Relaxed structures from a DFT study of a regular Zn-O bond near the interface of amorphous SiO2 on amorphous InGaZnO4

They can include metastable forms and reference structures, such as a clean host or a free molecule. Learned potentials proposed many of the starting structures, and made any amorphous part.

A reaction's end (ClGa20HIn20O150Si35Zn20), relaxed in r2SCAN:
247
Lattice="11 0 0 0 11 0 0 0 26.3236" pbc="T T T"
Si 9.317 10.075 0.109
O 7.623 9.956 0.167
O 4.687 10.262 0.168
O 6.697 1.87 0.382
O 9.753 0.537 0.5
O 1.553 7.443 0.53
Zn 8.805 2.122 0.629
O 4.623 3.739 0.565
Zn 0.476 5.754 0.582
Ga 6.261 0.134 0.718
O 2.13 2.476 0.721
O 2.012 10.391 0.797
In 5.417 5.773 0.956
O 9.582 5.963 1.061
O 6.706 7.41 1.147
O 10.004 9.004 1.144
In 8.685 7.538 1.945
Ga 0.905 8.733 1.879
Zn 2.983 3.865 1.962
In 1.838 0.992 2.185
O 9.013 3.232 2.184
O 1.06 4.719 2.201
O 6.055 10.799 2.486
Zn 4.577 9.399 2.621
O 4.282 5.399 2.675
O 2.659 8.462 2.814
Ga 10.656 3.627 2.862
O 5.982 2.854 3.147
O 10.916 7.489 3.087
O 0.693 10.257 3.131
O 0.423 2.034 3.334
O 3.473 10.93 3.273
O 3.121 2.531 3.414
Zn 7.836 2.493 3.491
Zn 3.631 7.002 3.712
O 8.158 8.562 3.679
Ga 5.54 4.515 3.785
O 7.003 5.64 3.892
Zn 0.775 5.918 3.889
Zn 7.367 10.289 3.878
In 4.998 1.208 3.964
Ga 2.217 9.85 4.135
O 8.533 0.825 4.239
O 5.106 8.232 4.163
O 10.325 4.554 4.489
In 10.621 0.608 4.651
Zn 6.789 7.417 4.823
In 9.947 8.195 4.811
O 2.395 6.152 4.915
Ga 2.527 2.225 5.14
O 6.091 10.886 5.253
O 1.751 0.561 5.357
O 4.751 4.613 5.442
In 8.372 4.977 5.386
O 7.272 3.174 5.553
O 2.65 9 5.678
O 10.667 9.83 5.77
O 4.238 1.921 5.873
O 8.56 6.998 5.87
Zn 4.958 9.304 5.897
O 0.173 6.994 6.11
O 1.84 3.575 6.234
In 7.918 1.265 6.346
O 10.111 1.871 6.292
Zn 10.848 3.671 6.31
Ga 3.128 4.986 6.261
Ga 1.879 7.528 6.496
Ga 5.607 3.515 6.711
O 6.146 7.902 6.833
In 1.944 10.486 7.216
O 9.432 4.787 7.276
O 8.187 10.438 7.287
O 2.986 6.381 7.431
Ga 10.001 6.627 7.527
O 4.204 10.143 7.519
Ga 4.465 0.964 7.585
O 6.101 1.823 7.564
O 6.582 4.917 7.629
Zn 10.033 9.819 7.621
Ga 7.492 8.787 7.714
O 3.98 3.899 7.881
O 2.709 1.266 8.133
O 1.561 8.614 8.162
Zn 10.343 1.668 8.33
Zn 5.655 6.597 8.331
O 9.18 8.128 8.283
O 8.458 2.212 8.388
Ga 2.375 3.027 8.434
O 0.289 10.997 8.454
Ga 7.946 4.019 8.57
O 0.542 3.253 8.719
O 0.344 6.157 8.801
Ga 6.734 1.496 9.358
In 2.285 6.949 9.391
O 6.781 9.11 9.398
O 4.359 7.594 9.459
O 4.978 0.711 9.636
In 4.715 9.597 9.635
Ga 10.771 4.66 9.663
Zn 4.806 4.089 9.813
O 6.59 3.306 9.889
O 8.939 4.816 9.918
Zn 0.924 9.608 9.961
O 3.099 3.011 10.229
O 6.307 6.105 10.44
O 3.48 5.532 10.563
In 8.332 9.678 10.628
O 7.653 0.698 10.719
O 2.832 10.086 10.681
O 10.299 10.271 10.82
In 3.141 1.091 10.947
O 1.391 7.965 11.086
Ga 7.939 5.761 11.223
O 0.525 4.913 11.336
Ga 4.785 6.692 11.31
O 9.777 2.417 11.403
Zn 2.367 4.246 11.529
O 9.089 7.137 11.6
Ga 10.6 0.809 11.835
In 7.745 2.567 11.788
O 1.285 1.53 11.965
O 4.682 8.424 12.051
O 5.695 2.461 12.3
In 0.148 6.852 12.354
O 7.447 9.353 12.442
Zn 10.55 3.759 12.587
O 7.634 4.531 12.562
In 2.704 8.893 12.704
O 3.601 1.04 13.026
O 4.54 5.627 13.052
Zn 8.493 7.958 13.288
O 2.18 6.831 13.389
Ga 5.823 9.097 13.449
O 9.965 10.943 13.398
O 5.966 0.078 13.505
Si 5.12 1.454 13.483
O 2.422 4.144 13.466
Zn 7.942 0.052 13.638
O 10.215 5.427 13.678
In 5.925 4.126 13.812
O 10.4 8.289 13.767
O 1.395 10.051 13.781
Si 3.105 5.589 13.89
In 1.936 2.009 13.98
O 8.243 1.978 13.985
O 6.638 7.282 13.998
O 10.867 2.614 14.112
Si 10.856 9.798 14.195
O 4.296 9.237 14.586
O 5.09 2.439 14.743
Si 9.485 2.414 14.952
Si 9.829 5.277 15.215
Cl 7.842 9.373 15.222
Si 6.864 6.583 15.443
O 6.513 5.064 15.493
O 3.434 5.685 15.478
O 9.121 3.896 15.562
O 8.664 6.513 15.64
O 10.496 10.001 15.78
H 9.07 7.361 15.901
O 2.163 2.246 15.951
Si 4.251 9.881 16.092
O 9.806 1.455 16.201
O 0.053 5.64 16.172
O 2.94 10.791 16.337
O 5.611 10.714 16.416
O 6.431 7.377 16.771
Si 9.683 10.967 16.825
Si 3.601 5.197 17.019
Si 2.629 1.219 17.076
O 4.532 3.907 17.056
O 4.18 8.698 17.19
O 8.136 10.917 17.31
Si 6.608 0.357 17.52
O 6.473 1.973 17.46
O 2.122 4.944 17.648
Si 0.597 5.456 17.68
Si 5.203 7.63 17.814
O 3.952 1.58 17.942
Si 5.102 2.699 17.933
O 4.355 6.274 17.973
O 1.516 1.172 18.246
O 10.446 10.649 18.21
O 0.509 6.945 18.326
O 10.639 4.448 18.505
O 6.202 10.837 19.003
Si 0.243 0.726 19.091
O 5.844 8.201 19.201
O 10.213 1.96 19.344
O 5.406 3.233 19.433
O 2.545 8.003 19.703
Si 10.418 3.487 19.792
Si 1.055 7.371 19.777
Si 5.777 9.647 19.981
O 3.178 4.254 20.439
O 0.688 0.069 20.49
O 0.098 8.469 20.483
O 4.242 9.841 20.463
O 0.745 3.478 20.712
Si 4.735 3.925 20.698
O 9.154 4.009 20.682
O 1.145 6.033 20.675
O 5.44 5.356 20.991
Si 3.274 8.678 20.991
Si 1.777 4.624 21.131
O 6.643 9.692 21.342
Si 0.643 9.728 21.369
O 4.041 7.523 21.823
O 2.125 9.345 21.91
O 4.894 2.993 22.012
Si 5.08 6.357 22.201
Si 8.808 3.926 22.26
O 7.49 3.036 22.517
O 6.483 7.017 22.602
O 10.726 9.971 22.649
O 1.956 4.714 22.724
Si 6.664 10.346 22.839
O 6.004 0.824 22.852
O 8.561 5.405 22.934
O 8.937 8.055 22.857
Si 6.057 2.421 22.979
O 10.125 3.37 23.017
O 8.237 10.595 23.171
Si 7.931 6.867 23.256
O 4.434 5.48 23.43
Si 9.405 9.519 23.413
Si 2.956 4.999 23.942
O 5.976 9.412 23.947
O 5.739 2.868 24.506
Si 10.548 3.386 24.585
O 0.716 2.294 24.814
O 2.965 3.615 24.791
O 2.396 6.274 24.783
O 7.719 6.903 24.876
O 9.735 9.475 24.985
O 2.968 0.861 25.14
O 2.833 9.031 25.096
O 10.895 4.876 25.182
O 9.118 3.122 25.346
Si 2.221 2.306 25.431
In 8.722 5.21 25.715
Si 2.77 7.528 25.742
In 6.239 8.39 25.661
Si 3.115 10.421 25.924
Si 5.918 3.19 26.078
O 4.328 7.26 26.227
O 6.857 4.524 26.3

A reaction's end (ClGa20HIn20O150Si35Zn20), relaxed in r2SCAN:
247
Lattice="11 0 0 0 11 0 0 0 26.3236" pbc="T T T"
Si 9.332 10.079 0.107
O 4.77 10.289 0.053
O 7.639 9.963 0.174
O 6.738 1.887 0.414
O 9.775 0.549 0.458
O 1.557 7.474 0.517
Zn 8.851 2.148 0.621
O 4.657 3.742 0.575
Zn 0.457 5.78 0.591
Ga 6.296 0.149 0.732
O 2.176 2.509 0.733
O 2.119 10.435 0.812
In 5.414 5.79 0.923
O 9.55 6.021 0.989
O 6.651 7.463 1.149
O 10.012 9.029 1.172
In 8.64 7.567 1.902
Ga 0.925 8.714 1.905
Zn 3.005 3.881 1.984
In 1.902 1.005 2.199
O 9.044 3.236 2.196
O 1.065 4.732 2.202
O 6.063 10.776 2.494
O 4.31 5.404 2.675
Zn 4.626 9.373 2.706
O 2.718 8.454 2.832
Ga 10.691 3.614 2.872
O 10.962 7.472 3.087
O 0.74 10.244 3.136
O 6.005 2.84 3.167
O 0.45 2.014 3.326
O 3.518 10.928 3.329
O 3.142 2.537 3.447
Zn 7.862 2.485 3.487
Zn 3.67 6.988 3.745
O 8.166 8.543 3.676
Ga 5.559 4.508 3.787
O 7.021 5.626 3.915
Zn 0.804 5.906 3.911
Zn 7.409 10.284 3.871
In 5.039 1.203 4.011
O 8.559 0.823 4.239
Ga 2.252 9.841 4.152
O 5.142 8.214 4.261
O 10.365 4.527 4.51
In 10.645 0.608 4.659
In 9.964 8.176 4.792
O 2.425 6.134 4.935
Zn 6.837 7.401 4.877
Ga 2.561 2.211 5.175
O 6.165 10.883 5.283
O 1.755 0.559 5.394
O 4.77 4.58 5.45
In 8.401 4.937 5.385
O 7.292 3.146 5.578
O 2.657 9.006 5.706
O 10.58 9.838 5.768
O 4.263 1.889 5.919
O 8.597 6.957 5.858
Zn 5.033 9.309 5.973
O 0.197 6.994 6.1
O 10.113 1.859 6.312
O 1.87 3.559 6.281
Zn 10.872 3.653 6.336
Ga 3.163 4.981 6.287
In 7.927 1.232 6.363
Ga 1.899 7.524 6.512
Ga 5.638 3.502 6.734
O 6.215 7.935 6.944
O 9.45 4.768 7.291
In 1.997 10.485 7.251
O 3.025 6.39 7.444
Ga 10.004 6.619 7.504
O 8.17 10.496 7.478
O 6.139 1.823 7.613
Zn 10.04 9.82 7.643
O 4.245 10.142 7.572
Ga 4.508 0.963 7.665
O 6.595 4.908 7.653
O 4.008 3.903 7.901
Ga 7.517 8.821 7.89
O 2.745 1.264 8.203
O 1.566 8.615 8.17
Zn 10.363 1.657 8.344
O 9.216 8.115 8.288
Ga 2.393 3.037 8.443
Zn 5.652 6.599 8.356
O 8.493 2.218 8.455
O 0.319 10.992 8.463
Ga 7.961 4.025 8.598
O 0.556 3.249 8.75
O 0.36 6.148 8.776
Ga 6.825 1.46 9.408
In 2.275 6.963 9.398
O 4.346 7.625 9.486
O 6.839 9.076 9.602
O 5.033 0.708 9.686
Ga 10.767 4.672 9.663
In 4.758 9.606 9.737
Zn 4.838 4.105 9.838
O 6.623 3.293 9.921
O 8.933 4.908 9.923
Zn 0.916 9.649 9.976
O 3.125 3.04 10.241
O 6.257 6.081 10.419
O 3.458 5.561 10.577
O 2.834 10.116 10.727
O 10.302 10.331 10.847
O 7.668 0.691 10.856
In 8.356 9.62 10.902
In 3.134 1.125 10.955
O 1.367 8.005 11.084
Ga 7.908 5.845 11.21
O 0.512 4.977 11.331
Ga 4.759 6.73 11.308
O 9.757 2.531 11.413
Zn 2.342 4.267 11.519
O 8.94 7.301 11.663
Ga 10.56 0.904 11.809
In 7.725 2.662 11.805
O 1.26 1.601 11.947
O 4.753 8.5 12.027
O 5.695 2.512 12.339
In 0.122 6.913 12.35
Zn 10.541 3.852 12.621
O 7.598 4.647 12.582
In 2.68 8.938 12.706
O 7.56 9.473 12.826
O 3.589 1.108 13.038
O 4.553 5.725 13.069
O 9.907 0.066 13.394
O 2.436 4.17 13.447
O 2.171 6.871 13.386
Si 5.09 1.538 13.523
Ga 5.74 9.208 13.511
Zn 8.489 7.895 13.556
O 5.92 0.14 13.651
Zn 7.897 0.214 13.704
O 10.207 5.519 13.657
O 10.382 8.4 13.688
O 1.35 10.169 13.736
In 5.937 4.218 13.878
Si 3.098 5.624 13.885
In 1.883 2.034 13.97
O 8.197 2.111 14.001
O 10.838 2.696 14.142
Si 10.817 9.898 14.128
O 6.614 7.778 14.425
O 4.055 9.243 14.474
O 5.075 2.534 14.77
Si 9.443 2.557 14.97
Si 9.731 5.466 15.203
O 8.617 6.656 15.435
O 9.064 4.035 15.537
O 6.326 5.297 15.522
O 3.401 5.632 15.475
Si 6.961 6.729 15.623
O 10.362 10.041 15.693
O 2.112 2.046 15.948
Si 4.027 9.702 16.045
O 9.694 1.555 16.209
O 0.002 5.709 16.15
O 5.375 10.563 16.279
O 2.731 10.545 16.474
O 7.89 10.747 16.464
Si 9.493 0.012 16.646
Si 3.56 5.084 16.996
O 4.151 8.434 17.026
Si 2.466 1.029 17.117
O 4.422 3.744 17.055
O 6.587 7.366 17.073
Si 6.506 0.17 17.237
O 6.313 1.77 17.379
O 2.062 4.855 17.589
Si 0.582 5.505 17.634
Si 4.973 2.524 17.93
Si 5.156 7.501 17.865
O 3.787 1.425 17.993
O 4.364 6.109 17.973
O 1.263 0.955 18.193
O 9.925 10.772 18.173
O 0.693 6.997 18.261
O 10.578 4.574 18.507
H 7.847 7.147 18.505
O 6.465 10.528 18.725
Si 10.925 0.718 19.035
O 10.083 2.079 19.284
O 5.626 8.103 19.299
O 5.377 3.089 19.404
Cl 8.676 7.35 19.473
O 2.665 8.144 19.621
Si 1.235 7.386 19.716
Si 10.336 3.589 19.766
Si 5.863 9.611 19.902
O 0.298 0.029 20.44
O 3.127 3.942 20.423
O 4.363 10.016 20.383
O 0.24 8.386 20.508
O 1.433 6.029 20.559
O 0.65 3.535 20.693
Si 4.713 3.839 20.657
O 9.105 4.093 20.713
O 5.225 5.37 20.854
Si 3.362 8.862 20.904
Si 1.804 4.56 21.086
O 6.743 9.74 21.244
Si 0.634 9.733 21.328
O 2.2 9.612 21.739
O 4.075 7.687 21.785
O 4.99 3.013 22.018
Si 5.021 6.408 22.079
Si 8.835 3.949 22.299
O 6.5 6.933 22.417
O 7.557 3.012 22.569
O 1.955 4.698 22.684
O 10.827 9.827 22.703
O 6.073 0.811 22.845
Si 6.754 10.342 22.769
O 8.921 8.027 22.86
Si 6.116 2.408 22.998
O 10.175 3.405 23.02
O 8.559 5.393 23.052
O 8.331 10.592 23.102
Si 7.869 6.872 23.226
O 4.394 5.562 23.343
Si 9.445 9.473 23.411
O 6.086 9.347 23.831
Si 2.94 5.054 23.897
O 5.767 2.844 24.524
Si 10.587 3.421 24.591
O 2.369 6.343 24.716
O 0.759 2.336 24.83
O 2.985 3.696 24.797
O 7.585 6.922 24.835
O 9.723 9.436 24.994
O 3.014 0.92 25.132
O 2.843 9.079 25.079
O 10.924 4.915 25.18
O 9.155 3.153 25.345
Si 2.268 2.365 25.438
In 8.715 5.256 25.624
In 6.191 8.446 25.638
Si 2.759 7.567 25.708
Si 3.168 10.469 25.898
Si 5.955 3.196 26.091
O 4.311 7.27 26.19
O 6.883 4.54 26.295

A reaction's end (ClGa20HIn20O150Si35Zn20), relaxed in r2SCAN:
247
Lattice="11 0 0 0 11 0 0 0 26.3236" pbc="T T T"
O 7.619 9.921 0.145
Si 9.315 10.045 0.088
O 4.739 10.255 0.105
O 6.731 1.854 0.422
O 9.745 0.513 0.456
O 1.549 7.438 0.515
Zn 8.847 2.122 0.639
O 4.645 3.696 0.594
Zn 0.442 5.752 0.599
Ga 6.296 0.114 0.732
O 2.156 2.465 0.744
O 2.079 10.382 0.814
In 5.403 5.755 0.913
O 9.533 5.99 0.993
O 10.001 8.995 1.148
O 6.625 7.441 1.155
In 8.623 7.546 1.891
Ga 0.948 8.699 1.887
Zn 3.019 3.844 1.984
In 1.921 0.965 2.209
O 9.075 3.216 2.205
O 1.09 4.708 2.198
O 6.104 10.749 2.499
O 4.344 5.372 2.684
Zn 4.664 9.339 2.688
O 2.753 8.423 2.819
Ga 10.727 3.586 2.877
O 10.998 7.444 3.064
O 0.764 10.207 3.148
O 6.05 2.817 3.176
O 0.477 1.984 3.33
O 3.549 10.896 3.309
O 3.181 2.503 3.439
Zn 7.902 2.451 3.496
Zn 3.713 6.966 3.74
O 8.195 8.52 3.676
Ga 5.61 4.49 3.783
O 7.076 5.606 3.909
Zn 0.848 5.892 3.914
Zn 7.444 10.263 3.887
In 5.075 1.172 3.998
Ga 2.291 9.801 4.142
O 5.184 8.189 4.248
O 8.597 0.799 4.256
O 10.422 4.498 4.519
In 10.686 0.589 4.679
In 10.012 8.166 4.761
O 2.474 6.113 4.934
Zn 6.876 7.372 4.88
Ga 2.617 2.188 5.174
O 6.193 10.861 5.289
O 1.807 0.539 5.389
In 8.467 4.912 5.368
O 4.836 4.577 5.45
O 7.341 3.137 5.595
O 2.724 8.986 5.7
O 8.663 6.931 5.85
O 10.636 9.809 5.761
O 4.325 1.873 5.912
Zn 5.065 9.278 5.961
O 0.255 6.991 6.067
O 10.149 1.842 6.323
O 1.933 3.543 6.262
Ga 3.222 4.967 6.281
In 7.971 1.225 6.38
Zn 10.934 3.624 6.361
Ga 1.952 7.506 6.514
Ga 5.692 3.492 6.736
O 6.269 7.904 6.919
In 2.069 10.466 7.243
O 9.491 4.749 7.298
O 3.094 6.379 7.441
O 8.24 10.474 7.448
Ga 10.047 6.617 7.461
O 6.194 1.826 7.647
Zn 10.107 9.797 7.636
O 4.318 10.12 7.579
Ga 4.584 0.94 7.652
O 6.633 4.885 7.7
O 4.06 3.892 7.882
Ga 7.569 8.809 7.851
O 2.823 1.236 8.194
O 1.644 8.596 8.165
O 9.263 8.1 8.275
Zn 10.41 1.621 8.36
Ga 2.46 3.006 8.422
Zn 5.718 6.599 8.373
O 0.39 10.974 8.438
O 8.539 2.186 8.483
Ga 8.022 4 8.605
O 0.615 3.224 8.673
O 0.426 6.149 8.707
In 2.358 6.929 9.398
Ga 6.882 1.455 9.47
O 4.42 7.617 9.504
Ga 10.842 4.662 9.575
O 6.897 9.084 9.559
O 5.104 0.691 9.714
In 4.82 9.594 9.748
Zn 4.917 4.101 9.802
O 9.014 4.846 9.941
O 6.694 3.292 9.976
Zn 0.999 9.601 9.953
O 3.215 3.01 10.205
O 6.366 6.124 10.441
O 3.614 5.539 10.572
O 2.9 10.094 10.738
In 8.439 9.589 10.835
O 10.378 10.296 10.783
O 7.724 0.688 10.933
In 3.21 1.103 10.947
O 1.449 7.963 11.06
O 0.685 4.931 11.183
Ga 8.016 5.859 11.184
O 9.854 2.45 11.349
Ga 4.86 6.73 11.349
Zn 2.503 4.252 11.494
O 9.106 7.261 11.614
Ga 10.658 0.828 11.809
In 7.852 2.724 11.837
O 1.35 1.585 11.923
O 4.794 8.476 12.095
In 0.219 6.815 12.304
O 5.848 2.55 12.469
Zn 10.926 3.613 12.469
O 7.691 4.726 12.651
In 2.724 8.91 12.726
O 7.54 9.41 12.698
O 3.705 1.111 13.031
O 4.65 5.726 13.141
O 2.267 6.842 13.337
O 9.916 10.928 13.311
Zn 7.926 0.189 13.447
O 2.581 4.118 13.403
Zn 8.564 7.953 13.521
Si 5.188 1.542 13.591
O 10.87 5.191 13.624
Ga 5.768 9.187 13.605
O 5.984 0.122 13.745
O 10.494 8.298 13.668
O 1.367 10.15 13.732
H 8.296 5.575 13.805
O 8.285 2.049 13.939
Si 3.155 5.595 13.885
In 2.034 1.977 14.007
O 10.944 2.379 14.012
In 5.977 4.242 14.023
Si 10.837 9.814 14.113
O 8.748 6.189 14.479
O 6.785 7.884 14.51
O 4.053 9.236 14.548
O 5.079 2.531 14.849
Si 9.579 2.384 14.886
Si 10.023 5.277 14.989
O 9.366 3.885 15.445
O 3.336 5.606 15.493
O 6.504 5.377 15.597
O 10.261 9.924 15.644
Si 6.752 6.925 15.846
O 2.087 2.429 15.965
Si 3.879 9.854 16.064
O 2.712 10.968 16.125
O 9.726 1.42 16.161
O 10.892 5.867 16.183
O 5.305 10.534 16.407
O 7.834 10.738 16.622
Si 9.45 10.904 16.648
O 5.552 7.581 16.665
Si 2.423 1.3 17.04
Si 3.368 5.118 17.043
Cl 8.325 7.339 17.132
O 4.446 3.939 17.187
Si 6.438 0.203 17.322
O 3.509 8.829 17.27
O 6.26 1.819 17.388
O 1.865 4.751 17.546
Si 0.435 5.501 17.653
Si 4.539 7.726 17.883
O 3.721 1.583 17.979
Si 4.96 2.624 17.958
O 1.217 1.064 18.084
O 3.819 6.3 18.067
O 9.986 10.693 18.151
O 0.598 6.955 18.348
O 10.419 4.567 18.508
O 6.325 10.661 18.851
Si 10.938 0.714 18.977
O 5.386 8.213 19.2
O 10.033 2.03 19.275
O 5.368 3.099 19.462
O 2.555 8.138 19.745
Si 10.254 3.55 19.755
Si 1.13 7.364 19.798
Si 5.686 9.653 19.927
O 0.411 0.019 20.352
O 3.072 3.952 20.415
O 0.105 8.382 20.532
O 4.213 10.049 20.509
O 0.59 3.521 20.657
Si 4.657 3.853 20.684
O 9.034 4.037 20.728
O 1.334 6.023 20.663
O 5.152 5.391 20.87
Si 3.255 8.856 21.027
Si 1.74 4.532 21.101
Si 0.544 9.741 21.317
O 6.605 9.654 21.261
O 4.025 7.688 21.863
O 2.061 9.538 21.872
O 4.926 3.035 22.052
Si 4.97 6.4 22.119
Si 8.781 3.892 22.316
O 6.461 6.902 22.445
O 7.503 2.956 22.594
O 10.638 9.954 22.61
O 1.92 4.606 22.702
O 5.951 0.777 22.807
Si 6.601 10.289 22.775
O 8.878 7.998 22.853
Si 6.045 2.369 23.001
O 10.132 3.36 23.026
O 8.514 5.348 23.061
Si 7.839 6.833 23.24
O 8.162 10.532 23.159
O 4.354 5.528 23.368
Si 9.343 9.47 23.395
O 5.909 9.321 23.85
Si 2.9 5.005 23.908
O 5.718 2.776 24.541
Si 10.562 3.382 24.595
O 2.323 6.306 24.706
O 0.736 2.299 24.833
O 2.96 3.66 24.826
O 7.571 6.9 24.849
O 9.709 9.427 24.962
O 2.99 0.876 25.148
O 2.833 9.04 25.084
O 10.899 4.877 25.182
O 9.132 3.116 25.355
Si 2.242 2.322 25.45
In 8.7 5.22 25.631
In 6.152 8.412 25.638
Si 2.739 7.522 25.697
Si 3.146 10.425 25.912
Si 5.934 3.152 26.096
O 4.292 7.212 26.17
O 6.856 4.505 26.272

A reaction's end (ClGa20HIn20O150Si35Zn20), relaxed in HSE06:
247
Lattice="11 0 0 0 11 0 0 0 26.3236" pbc="T T T"
Si 9.321 10.075 0.088
O 7.631 9.957 0.171
O 9.76 0.545 0.414
O 6.725 1.89 0.414
O 1.557 7.491 0.522
Zn 8.849 2.148 0.587
O 4.657 3.752 0.561
Zn 0.435 5.802 0.592
Ga 6.284 0.148 0.715
O 2.18 2.503 0.724
O 2.161 10.458 0.813
In 5.395 5.791 0.908
O 9.527 6.046 0.984
O 6.645 7.449 1.109
O 10.001 9.037 1.161
In 8.614 7.599 1.862
Ga 0.927 8.71 1.919
Zn 2.995 3.873 1.982
In 1.907 1.005 2.196
O 9.049 3.218 2.179
O 1.045 4.727 2.194
O 6.041 10.77 2.474
O 4.316 5.402 2.669
Zn 4.608 9.381 2.736
O 2.716 8.46 2.846
Ga 10.685 3.601 2.865
O 10.971 7.477 3.09
O 0.745 10.248 3.114
O 5.985 2.827 3.193
O 0.436 1.996 3.306
O 3.117 2.529 3.443
O 3.505 10.932 3.357
Zn 7.849 2.486 3.459
O 8.159 8.546 3.643
Ga 5.54 4.499 3.796
Zn 3.657 6.984 3.754
Zn 7.405 10.295 3.85
O 7.004 5.599 3.922
Zn 0.796 5.896 3.903
In 5.028 1.194 4.02
O 8.545 0.836 4.236
Ga 2.23 9.847 4.162
O 5.134 8.207 4.275
O 10.351 4.514 4.499
In 10.627 0.614 4.646
Zn 6.835 7.39 4.845
In 9.943 8.158 4.769
O 2.411 6.129 4.941
Ga 2.545 2.195 5.173
O 6.161 10.883 5.268
O 1.723 0.552 5.396
In 8.402 4.936 5.371
O 4.747 4.567 5.457
O 7.287 3.163 5.596
O 2.615 9.008 5.713
O 10.533 9.835 5.711
O 8.581 6.95 5.817
O 4.24 1.869 5.904
Zn 5.055 9.311 5.982
O 0.178 7.01 6.102
O 10.096 1.855 6.304
O 1.855 3.551 6.261
Zn 10.858 3.649 6.332
Ga 3.139 4.97 6.291
In 7.918 1.25 6.355
Ga 1.88 7.521 6.518
Ga 5.637 3.52 6.742
O 6.225 7.952 6.971
O 9.435 4.785 7.282
In 1.986 10.48 7.253
O 2.981 6.373 7.452
Ga 10.003 6.622 7.505
O 8.166 10.516 7.457
Ga 4.486 0.971 7.647
O 6.114 1.834 7.604
Zn 10.03 9.822 7.588
O 4.236 10.15 7.565
O 6.573 4.909 7.68
O 3.979 3.883 7.898
Ga 7.52 8.853 7.898
O 2.725 1.257 8.175
O 1.572 8.617 8.181
Zn 10.345 1.652 8.336
O 9.208 8.122 8.254
O 8.47 2.229 8.444
Zn 5.687 6.627 8.389
O 0.3 10.977 8.447
Ga 2.373 3.017 8.45
Ga 7.951 4.029 8.597
O 0.542 3.253 8.742
O 0.351 6.157 8.784
Ga 6.788 1.489 9.397
In 2.276 6.969 9.4
O 4.338 7.64 9.499
O 6.836 9.127 9.602
O 5.009 0.715 9.675
Ga 10.767 4.677 9.662
In 4.738 9.62 9.71
Zn 4.807 4.083 9.819
O 6.605 3.307 9.926
O 8.934 4.889 9.924
Zn 0.899 9.643 9.986
O 3.096 3.016 10.246
O 6.286 6.138 10.427
O 3.479 5.558 10.564
O 2.841 10.121 10.741
O 7.645 0.729 10.832
In 8.328 9.704 10.902
O 10.287 10.352 10.858
In 3.137 1.119 10.998
O 1.369 7.993 11.093
Ga 7.922 5.837 11.213
O 0.511 4.971 11.331
Ga 4.769 6.734 11.307
O 9.761 2.506 11.45
Zn 2.348 4.282 11.515
O 8.969 7.263 11.684
In 7.733 2.655 11.807
Ga 10.576 0.895 11.861
O 1.275 1.581 11.996
O 4.743 8.484 12.053
O 5.717 2.502 12.348
In 0.117 6.905 12.357
Zn 10.546 3.845 12.632
O 7.595 4.631 12.57
In 2.685 8.913 12.714
O 7.559 9.484 12.813
O 3.607 1.137 13.063
O 4.562 5.711 13.065
O 9.921 0.036 13.425
O 2.453 4.169 13.445
O 2.186 6.857 13.382
Si 5.116 1.543 13.537
Zn 8.494 7.901 13.535
Ga 5.745 9.205 13.515
O 5.929 0.14 13.668
O 10.225 5.505 13.674
O 10.385 8.378 13.71
O 1.358 10.116 13.749
Zn 7.906 0.201 13.769
In 5.953 4.225 13.876
Si 3.114 5.619 13.885
In 1.909 2.068 13.995
O 8.228 2.1 14.011
O 10.858 2.689 14.155
Si 10.83 9.867 14.153
O 6.654 7.799 14.44
O 4.074 9.248 14.485
O 5.115 2.548 14.771
Si 9.466 2.547 14.981
Si 9.747 5.455 15.216
O 8.635 6.638 15.448
O 6.335 5.315 15.504
O 3.413 5.624 15.473
O 9.088 4.021 15.55
Si 6.987 6.733 15.626
O 10.37 10.02 15.715
O 2.119 2.021 15.965
Si 4.05 9.7 16.052
O 9.721 1.541 16.214
O 0.016 5.703 16.161
O 5.391 10.565 16.295
O 2.755 10.533 16.494
O 7.903 10.762 16.472
Si 9.51 0.004 16.659
Si 3.576 5.088 16.996
O 4.182 8.426 17.019
Si 2.48 1.012 17.134
O 4.426 3.742 17.062
O 6.615 7.358 17.08
Si 6.519 0.178 17.25
O 6.317 1.774 17.396
O 2.081 4.873 17.591
Si 0.596 5.506 17.642
Si 4.975 2.526 17.94
Si 5.183 7.498 17.861
O 3.794 1.426 18.005
O 4.39 6.11 17.963
O 1.282 0.922 18.211
O 9.934 10.766 18.185
O 0.692 6.995 18.269
O 10.601 4.566 18.51
H 7.882 7.179 18.482
O 6.482 10.534 18.732
Si 10.939 0.704 19.047
O 10.112 2.072 19.282
O 5.642 8.111 19.291
O 5.37 3.094 19.412
Cl 8.678 7.321 19.485
O 2.666 8.15 19.618
Si 1.244 7.383 19.719
Si 10.348 3.582 19.764
Si 5.87 9.615 19.899
O 4.369 10.014 20.373
O 0.295 0.017 20.454
O 3.124 3.92 20.461
O 1.459 6.025 20.55
O 0.254 8.376 20.52
O 0.648 3.543 20.705
Si 4.712 3.831 20.671
O 9.104 4.072 20.697
O 5.211 5.365 20.858
Si 3.368 8.865 20.895
Si 1.804 4.561 21.099
O 6.745 9.75 21.239
Si 0.645 9.723 21.337
O 2.212 9.617 21.735
O 4.078 7.691 21.773
O 5.011 3.003 22.021
Si 5.011 6.408 22.075
Si 8.838 3.946 22.282
O 6.488 6.925 22.417
O 7.571 3.001 22.564
O 1.933 4.722 22.693
O 10.843 9.801 22.714
O 8.916 8.02 22.843
Si 6.773 10.343 22.762
O 6.093 0.807 22.863
Si 6.134 2.403 23.001
O 10.176 3.418 23.012
O 8.552 5.392 23.012
O 8.352 10.587 23.075
Si 7.867 6.863 23.206
O 4.372 5.573 23.337
Si 9.448 9.458 23.398
O 6.119 9.341 23.822
Si 2.925 5.068 23.9
O 5.785 2.852 24.521
Si 10.578 3.45 24.582
O 2.364 6.353 24.728
O 0.744 2.366 24.837
O 2.972 3.707 24.793
O 7.589 6.907 24.814
O 9.7 9.415 24.983
O 2.992 0.931 25.105
O 2.833 9.091 25.076
O 10.898 4.94 25.175
O 9.146 3.182 25.331
Si 2.256 2.375 25.43
In 8.702 5.266 25.631
In 6.193 8.441 25.616
Si 2.753 7.584 25.709
Si 3.173 10.488 25.877
Si 5.957 3.203 26.088
O 4.305 7.281 26.184
O 6.877 4.546 26.302
O 4.778 10.312 26.318
